Relaxed structures from a DFT study of N on O's site in amorphous InGaZnO4

They can include metastable forms and reference structures, such as a clean host or a free molecule. Learned potentials proposed many of the starting structures, and made any amorphous part.

A periodic cell (Ga24In24NO95Zn24, charge -1), relaxed in HSE06:
168
Lattice="12.9591 0 0 0 12.9591 0 0 0 12.9591" pbc="T T T"
O 7.532 0.42 0.148
Zn 1.168 10.155 0.172
O 10.371 0.608 0.298
O 3.336 5.753 0.288
In 5.352 6.154 0.337
Zn 11.289 9.798 0.5
In 10.209 2.634 0.627
Zn 8.77 8.283 0.791
In 12.018 6.908 0.934
O 0.449 0.967 1.099
Zn 11.852 12.745 1.121
O 7.685 6.773 1.193
O 2.741 9.695 1.171
O 9.558 4.46 1.291
O 12.644 10.966 1.281
O 6.612 2.564 1.502
O 10.494 8.328 1.534
In 2.509 4.323 1.557
In 4.323 11.027 1.567
O 3.476 12.91 1.629
O 6.034 9.597 1.669
O 8.901 11.388 1.688
Ga 7.068 0.84 1.889
O 3.961 2.936 2.024
Zn 1.625 12.665 2.1
O 5.583 5.381 2.232
O 0.786 7.048 2.251
Ga 7.296 10.812 2.31
O 0.636 3.977 2.42
O 6.148 12.288 2.436
O 10.959 2.528 2.639
Ga 5.585 3.581 2.638
In 2.264 8.363 2.644
Ga 3.652 1.345 2.827
O 11.469 5.993 2.932
Ga 7.653 6.31 2.986
O 8.456 0.958 3.096
In 12.907 2.077 3.06
O 4.124 7.707 3.07
O 11.678 12.548 3.14
Ga 12.552 10.914 3.219
Zn 9.8 12.461 3.19
In 10.177 4.337 3.326
Ga 0.359 5.586 3.271
O 1.391 11.227 3.348
O 1.912 1.277 3.481
O 2.839 5.23 3.534
Zn 10.629 7.85 3.616
O 8.15 4.655 3.679
Ga 4.566 6.022 3.823
O 4.202 10.711 3.788
In 5.487 9.022 3.904
O 7.358 10.009 3.927
O 11.873 9.402 3.966
O 5.024 1.318 4.072
O 6.32 6.98 4.11
O 8.799 7.364 4.113
O 5.357 4.113 4.435
Zn 5.128 12.341 4.41
O 1.934 8.884 4.646
Ga 2.43 10.806 4.898
In 8.045 1.035 5.054
O 12.928 1.736 5.133
O 0.521 5.452 5.083
O 9.412 12.057 5.147
Zn 7.147 4.472 5.288
Ga 1.745 1.158 5.433
O 10.865 4.091 5.394
O 3.029 12.606 5.381
Ga 7.482 7.663 5.537
Zn 8.117 10.65 5.518
In 2.426 4.758 5.601
O 11.299 7.225 5.613
O 4.022 6.286 5.713
O 6.725 12.445 5.691
O 2.76 2.706 5.832
In 12.883 8.945 5.768
In 4.859 2.544 5.897
O 7.058 2.612 6.008
Ga 11.868 5.498 5.985
O 5.997 8.795 6.017
O 0.651 10.925 5.954
Zn 11.464 2.348 6.212
In 3.045 8.083 6.335
O 9.569 1.461 6.52
O 7.109 6.025 6.526
O 8.668 8.93 6.468
O 3.383 10.149 6.558
Ga 9.933 12.573 6.839
Ga 10.248 8.011 6.918
O 1.148 7.895 7.087
O 1.377 0.386 7.262
O 11.391 9.393 7.271
O 4.753 1.007 7.416
Ga 5.359 6.013 7.365
Ga 0.148 11.904 7.363
In 3.368 12.142 7.42
O 4.827 4.197 7.456
Ga 6.304 12.804 7.451
O 11.537 12.799 7.609
Zn 8.114 2.391 7.679
O 2.082 5.051 7.686
O 12.242 5.487 7.778
O 4.331 7.477 8.007
In 5.355 9.425 7.986
O 8.745 11.705 7.954
O 12.417 2.488 8.12
O 5.303 11.467 8.081
O 9.645 6.851 8.183
Zn 8.132 5.67 8.347
Zn 8.589 9.777 8.357
O 7.15 0.951 8.615
Zn 1.366 1.767 8.638
In 0.895 6.607 8.645
Ga 3.378 4.219 8.653
O 8.45 3.827 8.812
Ga 12.208 4.094 8.933
O 6.332 6.04 9.09
Zn 11.845 9.543 9.149
O 0.063 11.101 9.084
Zn 11.624 1.012 9.236
O 3.003 2.519 9.23
O 7.035 9.083 9.178
O 2.69 12.286 9.357
In 4.891 1.56 9.525
Zn 8.545 12.947 9.575
O 9.872 1.415 9.814
O 12.227 7.719 9.823
O 9.903 9.322 9.839
O 4.168 9.497 9.796
O 10.803 4.435 10.113
Ga 9.404 3.166 10.226
O 3.949 5.119 10.178
In 10.318 7.013 10.181
In 3.915 7.484 10.16
O 0.438 4.377 10.304
Zn 6.989 7.563 10.336
Ga 1.095 12.061 10.25
O 0.355 0.842 10.427
Zn 5.91 4.647 10.393
N 1.955 6.986 10.414
O 6.001 2.765 10.698
In 3.836 11.223 10.812
O 4.996 12.94 10.756
O 8.475 6.489 10.868
O 8.188 11.831 11.128
Ga 9.027 10.15 11.204
Zn 0.538 7.693 11.416
In 2.192 5.145 11.521
Ga 12.027 4.774 11.679
O 5.433 7.601 11.743
O 1.833 11.269 11.703
Zn 6.362 12.42 11.905
O 8.802 3.225 11.957
In 0.646 2.014 12.242
O 10.75 6.153 12.224
O 6.572 4.85 12.299
O 7.953 9.144 12.282
O 10.291 10.919 12.306
O 11.856 3.082 12.392
Zn 6.815 2.835 12.452
O 5.107 10.958 12.509
O 2.106 3.34 12.605
In 8.638 5.378 12.649
O 0.327 5.812 12.593
Zn 6.019 9.257 12.632
O 12.802 8.691 12.819
Ga 9.106 12.297 12.93
